Relaxed structures from a DFT study of O2 adsorbed on Si-terminated tetragonal MoSi2(112) precovered with 7.3 O per nm²

They can include metastable forms and reference structures, such as a clean host or a free molecule. Learned potentials proposed many of the starting structures, and made any amorphous part.

A slab (Mo24O11Si60), relaxed in rev-vdW-DF2 with the first 48 atoms held:
95
Lattice="12.8556 0 0 -3.222 9.6417 0 0 0 22.5" pbc="T T F"
Si 3.178 3.18 6
Si 9.606 3.18 6
Si -0.039 6.394 6
Si 6.389 6.394 6
Si 3.172 9.608 6
Si 9.6 9.608 6
Si 5.609 2.397 6.673
Si 12.036 2.397 6.673
Si 2.392 5.611 6.673
Si 8.82 5.611 6.673
Si -0.825 8.825 6.673
Si 5.603 8.825 6.673
Mo 1.581 1.583 7.321
Mo 8.009 1.583 7.321
Mo 4.793 4.797 7.321
Mo 11.22 4.797 7.321
Mo 1.576 8.011 7.321
Mo 8.004 8.011 7.321
Si 3.982 0.769 7.968
Si 10.41 0.769 7.968
Si 0.765 3.983 7.968
Si 7.193 3.983 7.968
Si 3.977 7.197 7.968
Si 10.404 7.197 7.968
Si 3.196 3.199 8.641
Si 9.624 3.199 8.641
Si -0.02 6.413 8.641
Si 6.407 6.413 8.641
Si 3.191 9.627 8.641
Si 9.619 9.627 8.641
Mo 5.597 2.385 9.289
Mo 12.024 2.385 9.289
Mo 2.38 5.599 9.289
Mo 8.808 5.599 9.289
Mo -0.836 8.813 9.289
Mo 5.591 8.813 9.289
Si 1.57 1.571 9.937
Si 7.997 1.571 9.937
Si 4.781 4.785 9.937
Si 11.209 4.785 9.937
Si 1.564 7.999 9.937
Si 7.992 7.999 9.937
Si 4 0.787 10.609
Si 10.428 0.787 10.609
Si 0.784 4.001 10.609
Si 7.212 4.001 10.609
Si 3.995 7.215 10.609
Si 10.423 7.215 10.609
Mo 6.384 6.419 11.204
Mo 3.179 9.625 11.206
Mo 9.603 9.622 11.225
Mo 3.198 3.195 11.28
Mo 9.632 3.187 11.302
Mo -0.003 6.391 11.329
Si 12.053 2.332 11.893
Si 2.463 5.545 11.902
Si 5.548 8.786 11.913
Si 5.609 2.387 12.01
Si 8.737 5.648 11.983
Si -0.832 8.772 12.089
Si 1.646 1.549 12.473
Si 4.849 4.905 12.516
Si 8.023 8.053 12.488
Si 8.008 1.613 12.577
Si -1.578 4.847 12.577
Si 1.612 8.117 12.618
Mo 10.337 7.205 13.113
Mo 10.39 0.746 13.197
Mo 4.044 0.826 13.174
Mo 0.804 3.879 13.191
Mo 7.193 4.038 13.17
Mo 3.974 7.251 13.168
Si 9.735 3.019 13.789
Si 2.987 2.977 14.071
Si 1.402 6.189 14.053
Si -0.734 2.403 14.382
Si 5.598 8.886 14.432
Si -2.897 9.121 14.498
Si 5.58 2.754 14.589
Si 6.755 5.963 14.583
O 12.005 0.691 14.731
Si -0.935 6.247 14.721
O 3.926 8.947 14.729
O 8.968 4.12 14.781
O 5.614 7.168 14.811
Si 5.718 0.2 15.002
Si 9.461 5.787 14.993
Si 2.993 0.036 15.12
O 4.181 3.583 15.112
O 1.423 0.066 15.611
O 7.994 6.312 15.643
O 6.165 1.645 15.714
O 10.867 5.653 15.938
O 1.933 8.782 16.226
O 0.499 8.992 16.472

A slab (Mo24O11Si60), relaxed in rev-vdW-DF2 with the first 48 atoms held:
95
Lattice="12.8556 0 0 -3.222 9.6417 0 0 0 22.5" pbc="T T F"
Si 3.178 3.18 6
Si 9.606 3.18 6
Si -0.039 6.394 6
Si 6.389 6.394 6
Si 3.172 9.608 6
Si 9.6 9.608 6
Si 5.609 2.397 6.673
Si 12.036 2.397 6.673
Si 2.392 5.611 6.673
Si 8.82 5.611 6.673
Si -0.825 8.825 6.673
Si 5.603 8.825 6.673
Mo 1.581 1.583 7.321
Mo 8.009 1.583 7.321
Mo 4.793 4.797 7.321
Mo 11.22 4.797 7.321
Mo 1.576 8.011 7.321
Mo 8.004 8.011 7.321
Si 3.982 0.769 7.968
Si 10.41 0.769 7.968
Si 0.765 3.983 7.968
Si 7.193 3.983 7.968
Si 3.977 7.197 7.968
Si 10.404 7.197 7.968
Si 3.196 3.199 8.641
Si 9.624 3.199 8.641
Si -0.02 6.413 8.641
Si 6.407 6.413 8.641
Si 3.191 9.627 8.641
Si 9.619 9.627 8.641
Mo 5.597 2.385 9.289
Mo 12.024 2.385 9.289
Mo 2.38 5.599 9.289
Mo 8.808 5.599 9.289
Mo -0.836 8.813 9.289
Mo 5.591 8.813 9.289
Si 1.57 1.571 9.937
Si 7.997 1.571 9.937
Si 4.781 4.785 9.937
Si 11.209 4.785 9.937
Si 1.564 7.999 9.937
Si 7.992 7.999 9.937
Si 4 0.787 10.609
Si 10.428 0.787 10.609
Si 0.784 4.001 10.609
Si 7.212 4.001 10.609
Si 3.995 7.215 10.609
Si 10.423 7.215 10.609
Mo -0.029 6.392 11.202
Mo 3.197 9.615 11.21
Mo 9.603 9.611 11.232
Mo 3.185 3.209 11.299
Mo 9.638 3.172 11.282
Mo 6.369 6.413 11.253
Si 12.065 2.328 11.847
Si 5.637 2.372 11.908
Si 2.333 5.645 11.897
Si 5.559 8.774 11.944
Si 8.782 5.641 11.956
Si -0.797 8.764 12.144
Si -1.565 4.862 12.543
Si 8.061 8.033 12.543
Si 1.704 1.561 12.567
Si 8.028 1.603 12.569
Si 4.798 4.854 12.6
Si 1.645 8.11 12.555
Mo 7.221 4.049 13.14
Mo 10.414 7.175 13.127
Mo 10.432 0.735 13.239
Mo 4.11 0.828 13.185
Mo 0.765 3.939 13.168
Mo 3.928 7.237 13.247
Si 9.739 3.008 13.75
Si 3.17 3.175 13.916
Si -0.651 2.285 14.304
Si 5.665 2.659 14.407
Si 2.334 5.553 14.395
Si 6.843 6.074 14.479
Si 5.534 8.902 14.474
Si -2.62 9.111 14.58
O 12.186 0.629 14.767
O 8.989 4.095 14.766
O 0.632 5.429 14.754
Si -0.825 6.419 14.948
O 5.64 7.192 14.853
O 3.865 8.947 14.904
Si 9.543 5.752 14.979
Si 5.725 0.329 15.145
Si 0.106 9.194 15.326
O 1.738 0.097 15.614
O 8.065 6.326 15.582
O 6.338 1.794 15.681
O -0.047 7.605 15.756
O 10.909 5.61 15.952
O 1.427 9.52 16.325

A slab (Mo24O11Si60), relaxed in rev-vdW-DF2 with the first 48 atoms held:
95
Lattice="12.8556 0 0 -3.222 9.6417 0 0 0 22.5" pbc="T T F"
Si 3.178 3.18 6
Si 9.606 3.18 6
Si -0.039 6.394 6
Si 6.389 6.394 6
Si 3.172 9.608 6
Si 9.6 9.608 6
Si 5.609 2.397 6.673
Si 12.036 2.397 6.673
Si 2.392 5.611 6.673
Si 8.82 5.611 6.673
Si -0.825 8.825 6.673
Si 5.603 8.825 6.673
Mo 1.581 1.583 7.321
Mo 8.009 1.583 7.321
Mo 4.793 4.797 7.321
Mo 11.22 4.797 7.321
Mo 1.576 8.011 7.321
Mo 8.004 8.011 7.321
Si 3.982 0.769 7.968
Si 10.41 0.769 7.968
Si 0.765 3.983 7.968
Si 7.193 3.983 7.968
Si 3.977 7.197 7.968
Si 10.404 7.197 7.968
Si 3.196 3.199 8.641
Si 9.624 3.199 8.641
Si -0.02 6.413 8.641
Si 6.407 6.413 8.641
Si 3.191 9.627 8.641
Si 9.619 9.627 8.641
Mo 5.597 2.385 9.289
Mo 12.024 2.385 9.289
Mo 2.38 5.599 9.289
Mo 8.808 5.599 9.289
Mo -0.836 8.813 9.289
Mo 5.591 8.813 9.289
Si 1.57 1.571 9.937
Si 7.997 1.571 9.937
Si 4.781 4.785 9.937
Si 11.209 4.785 9.937
Si 1.564 7.999 9.937
Si 7.992 7.999 9.937
Si 4 0.787 10.609
Si 10.428 0.787 10.609
Si 0.784 4.001 10.609
Si 7.212 4.001 10.609
Si 3.995 7.215 10.609
Si 10.423 7.215 10.609
Mo -0.023 6.377 11.233
Mo 6.378 6.425 11.236
Mo 3.179 9.617 11.209
Mo 3.205 3.211 11.263
Mo 9.623 3.177 11.285
Mo 9.603 9.627 11.289
Si 12.04 2.351 11.859
Si 2.383 5.581 11.873
Si 5.604 2.391 12.023
Si 8.77 5.628 11.974
Si -0.8 8.738 12.035
Si 5.538 8.796 11.956
Si 1.632 1.589 12.466
Si 4.818 4.906 12.53
Si 8.01 8.007 12.508
Si 8.005 1.633 12.596
Si -1.561 4.841 12.644
Si 1.619 8.109 12.554
Mo 3.998 0.819 13.118
Mo 10.393 7.19 13.109
Mo 0.851 3.892 13.172
Mo 7.176 4.049 13.184
Mo 3.907 7.248 13.229
Mo 10.431 0.762 13.267
Si 9.726 3.095 13.782
Si 3.009 2.97 14.046
Si 9.497 9.302 14.048
Si -0.792 2.487 14.303
Si 1.927 5.925 14.301
Si 6.698 6.03 14.533
Si 5.508 8.956 14.506
Si 5.573 2.726 14.62
O 8.936 4.163 14.805
O 5.55 7.216 14.829
O 3.803 8.949 14.772
Si -0.636 9.532 14.805
Si 5.523 0.166 15.002
Si 9.405 5.846 15.004
Si -1.054 6.545 14.985
O 4.17 3.561 15.122
O 1.004 0.26 15.198
O 0.527 6.156 15.241
O 7.929 6.379 15.599
O 6.038 1.577 15.752
O 10.735 5.827 16.072
O 1.545 8.771 16.159
O 0.077 8.897 16.229

A slab (Mo24O9Si60), relaxed in rev-vdW-DF2 with the first 48 atoms held:
93
Lattice="12.8556 0 0 -3.222 9.6417 0 0 0 22.5" pbc="T T F"
Si 3.178 3.18 6
Si 9.606 3.18 6
Si -0.039 6.394 6
Si 6.389 6.394 6
Si 3.172 9.608 6
Si 9.6 9.608 6
Si 5.609 2.397 6.673
Si 12.036 2.397 6.673
Si 2.392 5.611 6.673
Si 8.82 5.611 6.673
Si -0.825 8.825 6.673
Si 5.603 8.825 6.673
Mo 1.581 1.583 7.321
Mo 8.009 1.583 7.321
Mo 4.793 4.797 7.321
Mo 11.22 4.797 7.321
Mo 1.576 8.011 7.321
Mo 8.004 8.011 7.321
Si 3.982 0.769 7.968
Si 10.41 0.769 7.968
Si 0.765 3.983 7.968
Si 7.193 3.983 7.968
Si 3.977 7.197 7.968
Si 10.404 7.197 7.968
Si 3.196 3.199 8.641
Si 9.624 3.199 8.641
Si -0.02 6.413 8.641
Si 6.407 6.413 8.641
Si 3.191 9.627 8.641
Si 9.619 9.627 8.641
Mo 5.597 2.385 9.289
Mo 12.024 2.385 9.289
Mo 2.38 5.599 9.289
Mo 8.808 5.599 9.289
Mo -0.836 8.813 9.289
Mo 5.591 8.813 9.289
Si 1.57 1.571 9.937
Si 7.997 1.571 9.937
Si 4.781 4.785 9.937
Si 11.209 4.785 9.937
Si 1.564 7.999 9.937
Si 7.992 7.999 9.937
Si 4 0.787 10.609
Si 10.428 0.787 10.609
Si 0.784 4.001 10.609
Si 7.212 4.001 10.609
Si 3.995 7.215 10.609
Si 10.423 7.215 10.609
Mo -0.016 6.372 11.234
Mo 6.378 6.427 11.242
Mo 3.176 9.623 11.246
Mo 3.217 3.197 11.271
Mo 9.622 3.182 11.284
Mo 9.591 9.631 11.269
Si 12.046 2.364 11.85
Si 2.396 5.565 11.875
Si 5.543 8.801 11.942
Si 5.578 2.39 12.046
Si 8.791 5.617 11.95
Si -0.816 8.742 12.051
Si 1.623 1.586 12.474
Si 4.815 4.91 12.526
Si 8.011 7.989 12.489
Si 1.611 8.068 12.536
Si 8.011 1.645 12.591
Si -1.539 4.867 12.699
Mo 10.386 7.197 13.072
Mo 3.971 0.766 13.163
Mo 0.864 3.895 13.173
Mo 7.187 4.064 13.184
Mo 3.922 7.247 13.215
Mo 10.439 0.778 13.252
Si 9.724 3.113 13.78
Si 9.411 9.3 13.998
Si 3.001 2.923 14.101
Si -0.771 2.494 14.29
Si 1.861 5.966 14.283
Si 6.777 6.08 14.464
Si 5.624 8.93 14.47
Si 5.834 0.383 14.636
Si 5.621 2.922 14.685
Si -0.848 9.215 14.745
O 9 4.202 14.829
O 5.591 7.214 14.813
O 3.907 8.958 14.784
Si 9.475 5.903 14.997
O 0.872 0.328 15.102
Si -1.042 6.883 15.11
O 4.156 3.574 15.185
O 0.534 6.346 15.257
O 7.972 6.418 15.562
O 6.173 1.646 15.664
O 10.727 6.058 16.125
